Relaxed structures: F-43m CdTe(100) on I4/mcm KInTe2(211)

8 cells of CdTe(100) on 2 of KInTe2(211), with [001] along [11-3]; the film is strained by −2.5% and −3.8% in the plane and +4.4% along its normal. The learned potential PET-MAD placed the film on the substrate, for up to three pairs of terminations. DFT then relaxed up to 6 Å on each side of the interface, with the rest of the substrate held and the rest of the film rigid, and the same atoms of each slab alone.

The interface (56 Cd, 28 In, 28 K and 112 Te atoms), relaxed in r2SCAN+rVV10:
224
Lattice="5.6729 11.2276 0 -8.5559 11.2276 0 0 0 60.48" pbc="T T F"
K -1.763 10.791 7.456
K 5.352 10.791 7.456
Te -5.593 15.774 7.619
Te 1.522 15.774 7.619
In -1.501 5.2 8.027
Te -0.33 7.585 8.011
Te -5.434 11.004 8.046
Te 1.68 11.004 8.046
In -2.943 16.428 8.027
Te -1.772 18.812 8.011
Te -0.379 2.767 8.786
Te -1.821 13.995 8.786
In -4.62 13.526 9.004
In 2.495 13.526 9.004
K -3.867 7.966 9.068
K 3.248 7.966 9.068
K 1.35 5.335 10.743
In -6.408 10.856 10.723
In 0.706 10.856 10.723
K -0.091 16.563 10.743
Te -2.091 10.507 11.008
Te 5.023 10.507 11.008
Te -2.177 5.758 11.482
Te -3.619 16.986 11.482
Te -5.516 13.352 11.674
Te 1.598 13.352 11.674
Te -5.54 8.619 12.188
Te 1.574 8.619 12.188
K -0.496 2.618 12.439
In -1.217 8.231 12.439
K -1.938 13.845 12.439
In -2.658 19.459 12.439
In -3.108 5.592 14.145
K -3.829 11.206 14.145
K 3.286 11.206 14.145
In -4.549 16.82 14.145
Te 1.216 5.205 14.395
Te -0.226 16.432 14.395
Te -7.386 11.692 14.896
Te -0.271 11.692 14.896
Te -2.162 8.081 15.1
Te -3.604 19.309 15.1
Te -2.208 3.34 15.601
Te -3.649 14.568 15.601
K -5.719 8.567 15.851
K 1.395 8.567 15.851
In -6.44 14.181 15.851
In 0.674 14.181 15.851
K -0.496 5.928 17.558
In -8.331 11.541 17.558
In -1.217 11.541 17.558
K -1.938 17.155 17.558
Te -4.008 11.154 17.808
Te 3.107 11.154 17.808
Te -4.053 6.413 18.309
Te 3.061 6.413 18.309
Te 1.17 2.803 18.513
Te -0.271 14.03 18.513
Te -0.317 9.289 19.014
Te -1.758 20.517 19.014
K -2.387 3.288 19.264
In -3.108 8.902 19.264
In 4.007 8.902 19.264
K -3.829 14.516 19.264
In 2.116 6.263 20.971
K -5.719 11.877 20.971
K 1.395 11.877 20.971
In 0.674 17.49 20.971
Te -0.675 5.875 21.221
Te -2.117 17.103 21.221
Te -0.721 1.135 21.722
Te -2.162 12.362 21.722
Te -4.053 8.752 21.926
Te 3.061 8.752 21.926
Te -5.54 15.238 22.427
Te 1.574 15.238 22.427
In 0.225 3.623 22.677
K -0.496 9.237 22.677
In -1.217 14.851 22.677
K -1.938 20.465 22.677
K -2.387 6.598 24.384
In -3.108 12.212 24.384
In 4.007 12.212 24.384
K -3.829 17.826 24.384
Te -5.898 11.825 24.634
Te 1.216 11.825 24.634
Te 1.283 7.104 25.112
Te -0.36 18.297 25.182
Te -0.693 3.448 25.339
Te -2.153 14.695 25.345
Te -2.254 9.936 25.819
Te 4.911 9.982 25.874
K 1.363 15.129 25.949
In -5.052 9.558 26.112
In 2.126 9.602 26.11
K -5.576 15.106 26.191
Te -2.486 6.601 27.845
In 0.342 6.952 27.769
K -0.484 12.401 27.803
K -7.537 12.452 27.863
In -1.108 18.048 27.923
In -1.396 4.141 28.385
Te 3 13.027 28.701
Te -3.794 17.431 28.718
Te -5.982 9.395 28.763
Te 1.16 9.433 28.791
Te -3.858 12.726 28.917
Te 1.192 4.641 29.113
Te 0.084 15.803 29.064
K 4.53 9.805 29.593
In -2.506 14.987 29.704
K -2.517 9.454 29.778
Cd 2.946 14.362 31.369
Cd -4.962 12.035 31.498
Cd -3 17.553 31.605
Te -3.21 5.706 32.181
Cd 0.596 9.211 32.166
Te -0.56 11.599 32.356
Te -6.336 14.203 32.428
Te 1.224 6.661 32.453
Te -4.535 9.531 32.518
Te 3.92 12.131 32.565
Te -1.996 15.169 32.558
Te -3.324 19.954 32.697
Cd 0.477 16.151 33.989
Cd -1.117 6.157 34.057
Cd 0.267 1.984 34.194
Cd -2.486 10.463 34.198
Cd 1.664 11.952 34.2
Cd -4.266 14.568 34.244
Cd 3.122 7.674 34.287
Cd -6.677 9.075 34.27
Te -1.8 8.285 35.843
Te -0.425 4.124 35.885
Te 2.371 9.819 35.918
Te -7.52 11.152 35.937
Te -3.274 12.545 35.906
Te 0.956 14.067 35.857
Te -4.696 16.765 35.926
Te -0.407 18.088 35.858
Cd -2.546 3.432 37.573
Cd 1.72 4.836 37.573
Cd -3.976 7.643 37.573
Cd 0.29 9.046 37.573
Cd 4.556 10.449 37.573
Cd -5.406 11.853 37.573
Cd -1.14 13.256 37.573
Cd -2.57 17.467 37.573
Te -3.261 5.537 39.292
Te 1.005 6.94 39.292
Te -4.691 9.747 39.292
Te -0.425 11.151 39.292
Te 3.841 12.554 39.292
Te -6.121 13.958 39.292
Te -1.855 15.361 39.292
Te -3.285 19.571 39.292
Cd 0.302 2.029 40.981
Cd -1.128 6.239 40.981
Cd 3.138 7.643 40.981
Cd -6.824 9.046 40.981
Cd -2.558 10.449 40.981
Cd 1.708 11.853 40.981
Cd -3.988 14.66 40.981
Cd 0.278 16.063 40.981
Te -0.413 4.133 42.7
Te -1.843 8.344 42.7
Te 2.423 9.747 42.7
Te -7.54 11.151 42.7
Te -3.273 12.554 42.7
Te 0.993 13.958 42.7
Te -4.703 16.765 42.7
Te -0.437 18.168 42.7
Cd -2.546 3.432 44.389
Cd 1.72 4.836 44.389
Cd -3.976 7.643 44.389
Cd 0.29 9.046 44.389
Cd 4.556 10.449 44.389
Cd -5.406 11.853 44.389
Cd -1.14 13.256 44.389
Cd -2.57 17.467 44.389
Te -3.261 5.537 46.108
Te 1.005 6.94 46.108
Te -4.691 9.747 46.108
Te -0.425 11.151 46.108
Te 3.841 12.554 46.108
Te -6.121 13.958 46.108
Te -1.855 15.361 46.108
Te -3.285 19.571 46.108
Cd 0.302 2.029 47.798
Cd -1.128 6.239 47.798
Cd 3.138 7.643 47.798
Cd -6.824 9.046 47.798
Cd -2.558 10.449 47.798
Cd 1.708 11.853 47.798
Cd -3.988 14.66 47.798
Cd 0.278 16.063 47.798
Te -0.42 4.143 49.508
Te -1.847 8.332 49.507
Te 2.417 9.757 49.508
Te -7.543 11.139 49.507
Te -3.28 12.564 49.508
Te 0.99 13.946 49.507
Te -4.706 16.753 49.507
Te -0.443 18.178 49.508
Cd -2.549 3.432 51.207
Cd 1.717 4.837 51.215
Cd -3.979 7.644 51.215
Cd 0.287 9.046 51.207
Cd 4.553 10.451 51.215
Cd -5.409 11.852 51.207
Cd -1.143 13.257 51.215
Cd -2.573 17.466 51.207
Te -3.62 5.414 52.967
Cd -1.135 6.246 53.037
Te 1.353 7.062 52.972
Cd -6.831 9.053 53.037
Te -4.343 9.869 52.972
Te -0.784 11.028 52.967
Cd 1.701 11.859 53.037
Te 4.19 12.676 52.972
Te -6.48 13.835 52.967
Cd -3.995 14.666 53.037
Te -1.506 15.483 52.972
Te -3.644 19.449 52.967

The strained slab of F-43m CdTe(100) alone (56 Cd and 56 Te atoms), relaxed in r2SCAN+rVV10:
112
Lattice="5.6729 11.2276 0 -8.5559 11.2276 0 0 0 34.56" pbc="T T F"
Cd -2.542 3.417 6.918
Cd 0.294 9.03 6.919
Cd -5.402 11.837 6.919
Cd -2.566 17.451 6.918
Te -3.381 5.899 7.017
Te 1.13 6.547 7.015
Te -4.566 9.354 7.015
Te -0.544 11.512 7.017
Te 3.967 12.161 7.015
Te -6.241 14.319 7.018
Te -1.73 14.968 7.014
Te -3.404 19.933 7.017
Cd 0.305 2.011 8.742
Cd -1.124 6.222 8.749
Cd 3.141 7.625 8.742
Cd -6.82 9.029 8.749
Cd -2.555 10.431 8.742
Cd 1.713 11.836 8.749
Cd -3.983 14.643 8.749
Cd 0.281 16.045 8.742
Te -0.43 4.108 10.475
Te -1.825 8.334 10.475
Te 2.407 9.722 10.475
Te -7.521 11.141 10.475
Te -3.289 12.529 10.475
Te 1.011 13.948 10.475
Te -4.685 16.755 10.475
Te -0.453 18.143 10.475
Cd -2.548 3.42 12.158
Cd 1.718 4.824 12.158
Cd -3.978 7.63 12.158
Cd 0.289 9.034 12.158
Cd 4.555 10.437 12.158
Cd -5.408 11.841 12.158
Cd -1.141 13.244 12.158
Cd -2.571 17.454 12.158
Te -3.263 5.525 13.876
Te 1.003 6.928 13.876
Te -4.693 9.735 13.876
Te -0.427 11.139 13.876
Te 3.84 12.542 13.876
Te -6.123 13.945 13.876
Te -1.856 15.349 13.876
Te -3.286 19.559 13.876
Cd 0.3 2.017 15.566
Cd -1.13 6.227 15.566
Cd 3.137 7.63 15.566
Cd -6.826 9.034 15.566
Cd -2.559 10.437 15.566
Cd 1.707 11.841 15.566
Cd -3.989 14.648 15.566
Cd 0.277 16.051 15.566
Te -0.415 4.121 17.284
Te -1.845 8.332 17.284
Te 2.421 9.735 17.284
Te -7.541 11.139 17.284
Te -3.275 12.542 17.284
Te 0.992 13.945 17.284
Te -4.705 16.752 17.284
Te -0.438 18.156 17.284
Cd -2.548 3.42 18.974
Cd 1.718 4.824 18.974
Cd -3.978 7.63 18.974
Cd 0.289 9.034 18.974
Cd 4.555 10.437 18.974
Cd -5.408 11.841 18.974
Cd -1.141 13.244 18.974
Cd -2.571 17.454 18.974
Te -3.263 5.525 20.693
Te 1.003 6.928 20.693
Te -4.693 9.735 20.693
Te -0.427 11.139 20.693
Te 3.84 12.542 20.693
Te -6.123 13.945 20.693
Te -1.856 15.349 20.693
Te -3.286 19.559 20.693
Cd 0.3 2.017 22.382
Cd -1.13 6.227 22.382
Cd 3.137 7.63 22.382
Cd -6.826 9.034 22.382
Cd -2.559 10.437 22.382
Cd 1.707 11.841 22.382
Cd -3.989 14.648 22.382
Cd 0.277 16.051 22.382
Te -0.421 4.131 24.092
Te -1.848 8.32 24.091
Te 2.415 9.745 24.092
Te -7.544 11.127 24.091
Te -3.281 12.552 24.092
Te 0.988 13.934 24.091
Te -4.708 16.741 24.091
Te -0.445 18.166 24.092
Cd -2.551 3.42 25.791
Cd 1.715 4.825 25.799
Cd -3.981 7.632 25.799
Cd 0.285 9.034 25.791
Cd 4.552 10.438 25.799
Cd -5.411 11.84 25.791
Cd -1.144 13.245 25.799
Cd -2.574 17.454 25.791
Te -3.622 5.402 27.552
Cd -1.137 6.234 27.622
Te 1.352 7.05 27.556
Cd -6.833 9.04 27.622
Te -4.344 9.857 27.556
Te -0.785 11.016 27.552
Cd 1.7 11.847 27.622
Te 4.188 12.664 27.556
Te -6.481 13.823 27.552
Cd -3.996 14.654 27.622
Te -1.508 15.471 27.556
Te -3.645 19.437 27.552

The interface (56 Cd, 28 In, 28 K and 112 Te atoms), relaxed in r2SCAN+rVV10:
224
Lattice="5.6729 11.2276 0 -8.5559 11.2276 0 0 0 64" pbc="T T F"
K -1.763 10.791 7.71
K 5.352 10.791 7.71
Te -5.593 15.774 7.874
Te 1.522 15.774 7.874
In -1.501 5.2 8.281
Te -0.33 7.585 8.265
Te -5.434 11.004 8.3
Te 1.68 11.004 8.3
In -2.943 16.428 8.281
Te -1.772 18.812 8.265
Te -0.379 2.767 9.041
Te -1.821 13.995 9.041
K -3.867 7.966 9.322
K 3.248 7.966 9.322
In -4.62 13.526 9.259
In 2.495 13.526 9.259
K 1.35 5.335 10.997
In -6.408 10.856 10.977
In 0.706 10.856 10.977
K -0.091 16.563 10.997
Te -2.091 10.507 11.262
Te 5.023 10.507 11.262
Te -2.177 5.758 11.736
Te -3.619 16.986 11.736
Te -5.516 13.352 11.928
Te 1.598 13.352 11.928
Te -5.54 8.619 12.443
Te 1.574 8.619 12.443
K -0.496 2.618 12.693
In -1.217 8.231 12.693
K -1.938 13.845 12.693
In -2.658 19.459 12.693
In -3.108 5.592 14.4
K -3.829 11.206 14.4
K 3.286 11.206 14.4
In -4.549 16.82 14.4
Te 1.216 5.205 14.65
Te -0.226 16.432 14.65
Te -7.386 11.692 15.151
Te -0.271 11.692 15.151
Te -2.162 8.081 15.355
Te -3.604 19.309 15.355
Te -2.208 3.34 15.856
Te -3.649 14.568 15.856
K -5.719 8.567 16.106
K 1.395 8.567 16.106
In -6.44 14.181 16.106
In 0.674 14.181 16.106
K -0.496 5.928 17.812
In -8.331 11.541 17.812
In -1.217 11.541 17.812
K -1.938 17.155 17.812
Te -4.008 11.154 18.063
Te 3.107 11.154 18.063
Te -4.053 6.413 18.564
Te 3.061 6.413 18.564
Te 1.17 2.803 18.768
Te -0.271 14.03 18.768
Te -0.317 9.289 19.268
Te -1.758 20.517 19.268
K -2.387 3.288 19.519
In -3.108 8.902 19.519
In 4.007 8.902 19.519
K -3.829 14.516 19.519
In 2.116 6.263 21.225
K -5.719 11.877 21.225
K 1.395 11.877 21.225
In 0.674 17.49 21.225
Te -0.675 5.875 21.476
Te -2.117 17.103 21.476
Te -0.721 1.135 21.976
Te -2.162 12.362 21.976
Te -4.053 8.752 22.18
Te 3.061 8.752 22.18
Te -5.54 15.238 22.681
Te 1.574 15.238 22.681
In 0.225 3.623 22.932
K -0.496 9.237 22.932
In -1.217 14.851 22.932
K -1.938 20.465 22.932
K -2.387 6.598 24.638
In -3.108 12.212 24.638
In 4.007 12.212 24.638
K -3.829 17.826 24.638
Te -5.898 11.825 24.888
Te 1.216 11.825 24.888
Te 1.169 7.088 25.427
Te -0.246 18.267 25.355
Te -0.71 3.458 25.568
Te -2.156 14.683 25.61
Te 4.877 9.896 26.048
Te -2.243 10.008 26.168
In -5.04 9.535 26.334
K 1.393 15.125 26.323
K -5.793 15.183 26.254
In 2.08 9.592 26.388
K -7.659 12.36 28.036
In -1.17 18.054 28.024
In 0.295 6.904 28.12
Te -3.949 17.474 28.194
Te -2.515 6.429 28.27
K -0.366 12.624 28.305
Te 3.189 12.81 28.541
Te -6.035 9.38 28.966
Te 1.113 9.429 29.048
In -1.465 3.984 29.056
Te 1.19 4.609 29.552
K -2.652 9.693 29.693
K 4.547 9.521 29.781
Te -0.229 16.081 29.785
In -2.961 15.756 30.243
Te -3.055 13.051 31.356
Te -7.777 12.012 31.717
Te 1.569 13.238 31.848
Te -1.22 7.664 31.971
Te -4.412 17.483 32.03
Cd -5.306 12.252 32.896
Cd -0.807 13.401 33.177
Cd 0.089 9.087 33.848
Cd 2.543 5.071 33.94
Cd -3.128 7.997 33.863
Cd 5.403 10.892 33.911
Cd 2.738 14.513 33.87
Cd -2.619 17.438 34.089
Te -4.446 10.098 35.066
Te -0.265 11.367 35.326
Te -5.736 13.919 35.273
Te -1.477 15.287 35.302
Te -3.003 5.623 35.392
Te 1.365 7.095 35.442
Te -2.867 19.818 35.472
Te 4.112 12.712 35.566
Cd -0.811 6.29 37.05
Cd -6.264 9.196 37.045
Cd -2.346 10.505 36.998
Cd -3.664 14.722 37.03
Cd 0.696 2.151 37.063
Cd 3.519 7.763 37.087
Cd 1.897 11.866 37.051
Cd 0.558 16.134 37.073
Te -0.088 4.217 38.758
Te -1.518 8.428 38.758
Te 2.748 9.831 38.758
Te -7.214 11.235 38.758
Te -2.948 12.638 38.758
Te 1.319 14.041 38.758
Te -4.378 16.848 38.758
Te -0.111 18.252 38.758
Cd -2.221 3.516 40.448
Cd 2.045 4.92 40.448
Cd -3.651 7.726 40.448
Cd 0.616 9.13 40.448
Cd 4.882 10.533 40.448
Cd -5.081 11.937 40.448
Cd -0.814 13.34 40.448
Cd -2.244 17.55 40.448
Te -2.936 5.621 42.166
Te 1.33 7.024 42.166
Te -4.366 9.831 42.166
Te -0.1 11.235 42.166
Te 4.167 12.638 42.166
Te -5.796 14.041 42.166
Te -1.53 15.445 42.166
Te -2.959 19.655 42.166
Cd 0.627 2.113 43.856
Cd -0.803 6.323 43.856
Cd 3.464 7.726 43.856
Cd -6.499 9.13 43.856
Cd -2.232 10.533 43.856
Cd 2.034 11.937 43.856
Cd -3.662 14.744 43.856
Cd 0.604 16.147 43.856
Te -0.088 4.217 45.575
Te -1.518 8.428 45.575
Te 2.748 9.831 45.575
Te -7.214 11.235 45.575
Te -2.948 12.638 45.575
Te 1.319 14.041 45.575
Te -4.378 16.848 45.575
Te -0.111 18.252 45.575
Cd -2.221 3.516 47.264
Cd 2.045 4.92 47.264
Cd -3.651 7.726 47.264
Cd 0.616 9.13 47.264
Cd 4.882 10.533 47.264
Cd -5.081 11.937 47.264
Cd -0.814 13.34 47.264
Cd -2.244 17.55 47.264
Te -2.936 5.621 48.983
Te 1.33 7.024 48.983
Te -4.366 9.831 48.983
Te -0.1 11.235 48.983
Te 4.167 12.638 48.983
Te -5.796 14.041 48.983
Te -1.53 15.445 48.983
Te -2.959 19.655 48.983
Cd 0.606 2.111 50.669
Cd -0.781 6.329 50.669
Cd 3.442 7.725 50.669
Cd -6.477 9.136 50.669
Cd -2.254 10.532 50.669
Cd 2.056 11.942 50.669
Cd -3.64 14.749 50.669
Cd 0.583 16.146 50.669
Te -0.086 4.222 52.404
Te -1.514 8.429 52.392
Te 2.751 9.836 52.404
Te -7.211 11.236 52.392
Te -2.946 12.643 52.404
Te 1.322 14.043 52.392
Te -4.374 16.85 52.392
Te -0.109 18.257 52.404
Cd -2.388 4.037 53.998
Cd -3.463 7.203 54.007
Cd 0.449 9.65 53.998
Cd -5.247 12.457 53.998
Cd -0.627 12.817 54.007
Cd -6.323 15.624 54.007
Cd -2.411 18.071 53.998
Cd -3.487 21.238 54.007
Te -2.98 5.594 56.096
Te -0.144 11.208 56.096
Te -5.84 14.014 56.096
Te -3.003 19.628 56.096

The strained slab of F-43m CdTe(100) alone (56 Cd and 56 Te atoms), relaxed in r2SCAN+rVV10:
112
Lattice="5.6729 11.2276 0 -8.5559 11.2276 0 0 0 38.4" pbc="T T F"
Te -1.468 8.358 6.967
Te -7.19 11.211 6.969
Te 1.379 13.884 6.973
Te -4.335 16.705 6.97
Cd -3.071 7.865 9.046
Cd -2.775 17.32 9.049
Cd -3.106 21.905 9.049
Cd 0.103 8.915 9.056
Cd -5.599 11.716 9.055
Cd -0.248 13.475 9.052
Cd 2.934 14.511 9.054
Cd -5.95 16.273 9.053
Te -2.908 5.572 10.684
Te 1.361 6.976 10.679
Te -4.343 9.778 10.677
Te -0.081 11.188 10.703
Te 4.195 12.589 10.692
Te -5.766 13.992 10.705
Te -1.494 15.402 10.68
Te -2.937 19.607 10.682
Cd 0.65 2.072 12.392
Cd -0.762 6.247 12.384
Cd 3.486 7.687 12.387
Cd -6.465 9.053 12.384
Cd -2.222 10.49 12.389
Cd 2.07 11.86 12.388
Cd -3.613 14.671 12.386
Cd 0.632 16.109 12.389
Te -0.064 4.159 14.097
Te -1.494 8.369 14.097
Te 2.773 9.773 14.097
Te -7.19 11.176 14.097
Te -2.923 12.58 14.097
Te 1.343 13.983 14.097
Te -4.353 16.79 14.097
Te -0.087 18.193 14.097
Cd -2.197 3.458 15.787
Cd 2.07 4.861 15.787
Cd -3.626 7.668 15.787
Cd 0.64 9.071 15.787
Cd 4.906 10.475 15.787
Cd -5.056 11.878 15.787
Cd -0.79 13.282 15.787
Cd -2.22 17.492 15.787
Te -2.912 5.562 17.505
Te 1.355 6.966 17.505
Te -4.342 9.773 17.505
Te -0.075 11.176 17.505
Te 4.191 12.58 17.505
Te -5.771 13.983 17.505
Te -1.505 15.386 17.505
Te -2.935 19.597 17.505
Cd 0.651 2.054 19.195
Cd -0.778 6.264 19.195
Cd 3.488 7.668 19.195
Cd -6.474 9.071 19.195
Cd -2.208 10.475 19.195
Cd 2.058 11.878 19.195
Cd -3.638 14.685 19.195
Cd 0.628 16.088 19.195
Te -0.064 4.159 20.913
Te -1.494 8.369 20.913
Te 2.773 9.773 20.913
Te -7.19 11.176 20.913
Te -2.923 12.58 20.913
Te 1.343 13.983 20.913
Te -4.353 16.79 20.913
Te -0.087 18.193 20.913
Cd -2.197 3.458 22.603
Cd 2.07 4.861 22.603
Cd -3.626 7.668 22.603
Cd 0.64 9.071 22.603
Cd 4.906 10.475 22.603
Cd -5.056 11.878 22.603
Cd -0.79 13.282 22.603
Cd -2.22 17.492 22.603
Te -2.912 5.562 24.322
Te 1.355 6.966 24.322
Te -4.342 9.773 24.322
Te -0.075 11.176 24.322
Te 4.191 12.58 24.322
Te -5.771 13.983 24.322
Te -1.505 15.386 24.322
Te -2.935 19.597 24.322
Cd 0.63 2.053 26.008
Cd -0.756 6.27 26.008
Cd 3.467 7.666 26.008
Cd -6.453 9.077 26.008
Cd -2.229 10.473 26.008
Cd 2.08 11.884 26.008
Cd -3.616 14.691 26.008
Cd 0.607 16.087 26.008
Te -0.061 4.164 27.743
Te -1.49 8.37 27.73
Te 2.775 9.777 27.743
Te -7.186 11.177 27.73
Te -2.921 12.584 27.743
Te 1.346 13.984 27.73
Te -4.35 16.791 27.73
Te -0.085 18.198 27.743
Cd -2.363 3.978 29.337
Cd -3.439 7.145 29.345
Cd 0.473 9.592 29.337
Cd -5.223 12.399 29.337
Cd -0.603 12.758 29.345
Cd -6.299 15.565 29.345
Cd -2.387 18.013 29.337
Cd -3.462 21.179 29.345
Te -2.956 5.535 31.435
Te -0.119 11.149 31.435
Te -5.816 13.956 31.435
Te -2.979 19.57 31.435
